Relaxed structures: Pna21 BiInO3(100) on Fd-3m Ge(110)

1 cell of BiInO3(100) on 2 of Ge(110), with [010] along [001]; the film is strained by +0.7% and −3.9% in the plane and +1.5% along its normal. The learned potential PET-MAD placed the film on the substrate, for up to three pairs of terminations. DFT then relaxed up to 6 Å on each side of the interface, with the rest of the substrate held and the rest of the film rigid, and the same atoms of each slab alone.

The strained slab of Pna21 BiInO3(100) alone (14 Bi, 14 In and 42 O atoms), relaxed in r2SCAN+rVV10:
70
Lattice="0 5.658 0 -8.0016 0 0 0 0 33.6" pbc="T T F"
O -2.369 5.557 6.779
O -5.86 5.573 6.853
Bi -0.088 0.823 7.321
O -4.117 2.921 7.32
Bi -4.068 0.802 7.834
In -2.206 3.765 7.844
In -5.999 3.774 7.901
O -0.117 4.458 7.979
O -1.595 1.894 8.729
O -6.704 1.928 8.797
O -2.613 4.716 9.689
O -5.793 4.632 9.828
O -4.129 1.672 10.422
Bi -0.064 3.692 10.495
In -6.102 0.918 10.704
In -2.123 0.931 10.693
O -0.138 0.197 11.016
Bi -4.01 3.777 11.126
O -1.802 2.803 11.782
O -6.689 2.672 11.96
O -2.686 5.5 12.544
O -5.907 0.012 12.759
Bi -7.921 0.917 13.433
O -4.131 3.037 13.476
In -2.09 3.732 13.762
In -6.089 3.75 13.774
Bi -3.921 0.896 14.103
O -0.127 4.441 14.054
O -1.91 1.814 14.774
O -6.688 1.978 14.991
O -2.684 4.804 15.576
O -5.911 4.645 15.789
O -4.13 1.614 16.508
Bi -7.92 3.722 16.462
In -6.092 0.903 16.803
In -2.09 0.923 16.791
O -0.131 0.209 17.088
Bi -3.919 3.75 17.131
O -1.908 2.839 17.805
O -6.689 2.672 18.02
O -2.686 5.5 18.604
O -5.907 0.012 18.819
Bi -7.921 0.917 19.492
O -4.131 3.037 19.536
In -2.09 3.732 19.822
In -6.089 3.75 19.834
O -0.127 4.441 20.114
Bi -3.921 0.896 20.163
O -1.91 1.814 20.833
O -6.688 1.978 21.05
O -2.684 4.804 21.635
O -5.817 4.672 21.817
Bi 0 3.698 22.459
O -4.142 1.614 22.569
In -6.123 0.882 22.905
In -2.104 0.896 22.894
Bi -4.045 3.772 23.114
O -0.132 0.148 23.181
O -1.809 2.853 23.755
O -6.631 2.753 23.91
O -2.718 5.549 24.803
O -5.606 5.601 24.893
O -4.114 3.029 25.615
In -6.199 3.717 25.749
In -1.992 3.707 25.694
Bi -0.046 1.016 25.754
Bi -4.079 1.006 26.295
O -0.115 4.558 26.276
O -1.867 1.902 26.726
O -6.355 1.926 26.817
